Relaxed surfaces of SrSc2O4 (Fd-3m)

Miller indices refer to the conventional cell with roughly a = 9.2 Å. A slab's termination, or an adsorbate's site, needn't be the most stable one. Unless it was free, the lattice is the bulk crystal's, which may come from another functional.

A (100) slab (48 O, 24 Sc and 12 Sr atoms), relaxed in PBEsol:
84
Lattice="9.2042 0 0 0 9.2042 0 0 0 29.2063" pbc="T T F"
Sr 9.164 0.076 8.733
O 2.445 0.184 8.71
O 9.056 6.795 8.71
Sr 2.336 6.904 8.733
O 4.295 2.035 8.811
O 7.205 4.945 8.811
Sc 4.603 0.077 9.039
Sc 2.337 2.343 9.039
O 0.189 2.487 9.018
O 2.106 4.492 9.018
Sc 9.163 4.637 9.039
Sc 6.897 6.903 9.039
O 4.748 7.133 9.018
O 6.752 9.05 9.018
Sr 5.75 3.49 9.807
O 2.104 2.547 11.006
O 0.192 4.432 11.006
O 6.693 7.136 11.006
O 4.807 9.048 11.006
Sc 6.906 0.09 11.162
O 8.984 0.256 11.178
Sc 9.15 2.334 11.162
Sc 2.35 4.646 11.162
O 2.516 6.724 11.179
Sc 4.594 6.89 11.162
O 7.032 2.207 11.341
O 4.467 4.772 11.34
Sr 3.45 1.19 12.277
Sr 8.049 5.789 12.277
O 7.101 0.219 13.239
O 9.02 2.139 13.239
O 2.48 4.841 13.239
O 4.399 6.76 13.239
Sc 0.015 0.02 13.357
Sc 6.883 2.356 13.445
Sc 4.616 4.623 13.445
Sc 2.28 6.96 13.356
O 0.183 7.127 13.58
O 2.113 9.057 13.58
O 4.776 2.516 13.657
O 6.723 4.463 13.657
Sr 1.148 3.49 14.568
Sr 5.75 8.092 14.568
O 2.121 7.118 15.48
O 0.174 9.065 15.48
O 6.715 2.524 15.557
O 4.785 4.455 15.557
Sc 2.281 0.021 15.692
Sc 0.014 6.958 15.692
Sc 4.618 2.357 15.78
Sc 6.882 4.622 15.78
O 4.418 0.239 15.898
O 2.499 2.158 15.898
O 9.001 4.822 15.898
O 7.082 6.741 15.898
Sr 8.053 1.187 16.86
Sr 3.447 5.792 16.86
O 2.43 0.17 17.796
O 9.07 6.809 17.796
Sc 4.548 0.044 17.974
O 4.382 2.122 17.958
Sc 2.304 2.288 17.974
Sc 9.196 4.692 17.974
O 7.118 4.858 17.958
Sc 6.952 6.936 17.974
O 0.205 2.534 18.131
O 2.09 4.446 18.131
O 4.794 7.149 18.131
O 6.706 9.034 18.131
Sr 1.148 8.092 19.33
Sc 6.939 0.035 20.098
Sc 0.001 2.301 20.098
O 2.15 2.531 20.119
O 0.145 4.448 20.119
Sc 2.295 4.679 20.098
Sc 4.561 6.945 20.098
O 6.708 7.089 20.119
O 4.791 9.094 20.119
O 8.897 0.343 20.326
O 2.603 6.637 20.326
O 7.046 2.193 20.426
Sr 4.562 2.301 20.404
Sr 6.938 4.678 20.404
O 4.453 4.786 20.426

A (100) slab (24 O, 12 Sc and 6 Sr atoms), relaxed in PBEsol with the first 14 atoms held:
42
Lattice="6.5084 0 0 0 6.5084 0 0 0 28.2397" pbc="T T F"
Sr 1.627 3.254 12.302
O 4.881 1.367 13.269
O 4.881 5.141 13.269
Sc 0 0 13.453
Sc 3.254 0 13.453
O 1.627 1.367 13.637
O 1.627 5.141 13.637
Sr 4.881 3.254 14.603
O 0.26 0 15.57
O 2.994 0 15.57
Sc 1.627 1.627 15.754
Sc 1.627 4.881 15.754
O 0.26 3.254 15.938
O 2.994 3.254 15.938
Sr 4.881 0 7.657
O 1.627 1.962 8.728
O 1.627 4.546 8.728
O 4.881 1.862 8.918
O 4.881 4.647 8.918
Sc 0.062 3.254 9.001
Sc 3.192 3.254 9.001
Sr 1.627 0 9.951
O 3.533 3.254 10.957
O 6.23 3.254 10.957
Sc 4.881 1.581 11.208
Sc 4.881 4.928 11.208
O 3.532 0 11.273
O 6.231 0 11.273
Sr 4.881 0 16.983
O 1.627 1.818 17.832
O 1.627 4.69 17.832
Sc 0.053 3.254 18.112
Sc 3.201 3.254 18.112
O 4.881 1.932 18.163
O 4.881 4.576 18.163
Sr 1.627 0 19.454
O 3.515 3.254 20.113
O 6.248 3.254 20.113
Sc 4.881 1.672 20.167
Sc 4.881 4.836 20.167
O 3.689 0 20.351
O 6.074 0 20.351

A (311) slab (64 O, 32 Sc and 16 Sr atoms), relaxed in PBEsol:
112
Lattice="11.2728 0 0 3.7576 12.4626 0 0 0 26.5007" pbc="T T F"
Sc 6.997 6.349 7.806
O 8.538 7.292 8.333
O 10.644 10.346 8.331
O 7.75 1.059 8.353
O 7.765 4.72 8.365
Sr 9.989 1.918 8.631
O 3.056 7.627 8.63
Sr 12.087 8.426 8.633
O 1.926 4.536 8.682
O 1.002 1.374 8.849
O 3.873 10.745 8.809
O 5.547 6.812 8.981
Sc 3.481 5.71 9.141
Sc 2.577 2.57 9.234
Sc 4.538 8.906 9.168
Sr 6.549 2.837 9.268
Sr 8.697 9.495 9.281
Sc 11.551 11.799 9.252
Sc 5.508 11.998 9.273
O 3.466 0.721 9.437
Sc 9.393 5.662 9.379
O 4.374 3.835 9.715
O 6.37 9.988 9.702
O 10.294 3.923 9.974
O 11.099 6.633 9.959
O 9.594 0.319 10.302
O 12.536 9.969 10.322
Sc 12.138 4.85 10.472
Sc 14.196 11.012 10.727
O 2.814 5.724 11.004
O 2.013 3.15 11.063
O 4.148 9.156 11.08
O 10.705 12.037 11.119
O 8.691 5.889 11.189
O 4.878 11.806 11.152
Sr 6.455 6.567 11.301
Sr 4.686 0.284 11.389
O 7.637 2.77 11.397
O 9.573 9.029 11.47
Sc 3.806 3.986 11.779
Sc 5.852 10.116 11.811
Sc 9.318 3.947 11.947
Sc 8.478 0.825 11.981
Sr 0.733 1.454 11.97
Sc 10.324 7.118 11.966
Sc 11.347 10.173 12
Sr 2.75 7.708 12.207
O 11.092 5.149 12.305
O 4.691 2.275 12.596
O 5.5 4.925 12.637
O 13.026 11.369 12.56
O 9.939 2.154 12.735
O 11.865 8.249 12.74
O 6.702 8.398 12.718
O 7.502 11.068 12.695
Sc 6.519 3.128 13.195
Sc 8.512 9.334 13.306
O 7.529 1.394 13.806
O 8.329 4.064 13.782
O 3.166 4.213 13.76
O 5.091 10.309 13.766
O 2.005 1.094 13.941
O 9.53 7.538 13.864
O 10.339 10.188 13.905
O 3.938 7.314 14.196
Sr 12.28 4.755 14.294
Sc 3.683 2.29 14.5
Sc 4.706 5.345 14.535
Sr 14.297 11.009 14.531
Sc 6.552 11.638 14.52
Sc 5.712 8.515 14.554
Sc 9.178 2.347 14.69
Sc 11.225 8.477 14.722
O 5.457 3.434 15.031
O 7.393 9.692 15.104
Sr 10.344 12.179 15.112
Sr 8.576 5.896 15.199
O 10.153 0.657 15.349
O 6.339 6.573 15.311
O 4.325 0.426 15.382
O 10.883 3.306 15.42
O 13.018 9.312 15.438
O 12.217 6.739 15.497
Sc 0.834 1.451 15.773
Sc 2.892 7.612 16.029
O 2.495 2.493 16.179
O 5.436 12.144 16.199
O 3.931 5.83 16.542
O 4.736 8.54 16.527
O 8.66 2.475 16.798
O 10.656 8.628 16.786
Sc 5.638 6.801 17.121
O 11.564 11.742 17.063
Sc 9.522 0.464 17.228
Sc 3.479 0.663 17.249
Sr 6.333 2.967 17.22
Sr 8.481 9.626 17.232
Sc 10.492 3.556 17.333
Sc 12.453 9.893 17.267
Sc 11.55 6.753 17.36
O 9.483 5.65 17.519
O 11.158 1.718 17.691
O 14.028 11.089 17.652
O 13.104 7.927 17.819
Sr 2.944 4.036 17.868
O 11.975 4.835 17.871
Sr 5.041 10.544 17.87
O 7.265 7.742 18.135
O 7.281 11.403 18.148
O 4.386 2.117 18.17
O 6.492 5.171 18.168
Sc 8.033 6.114 18.695
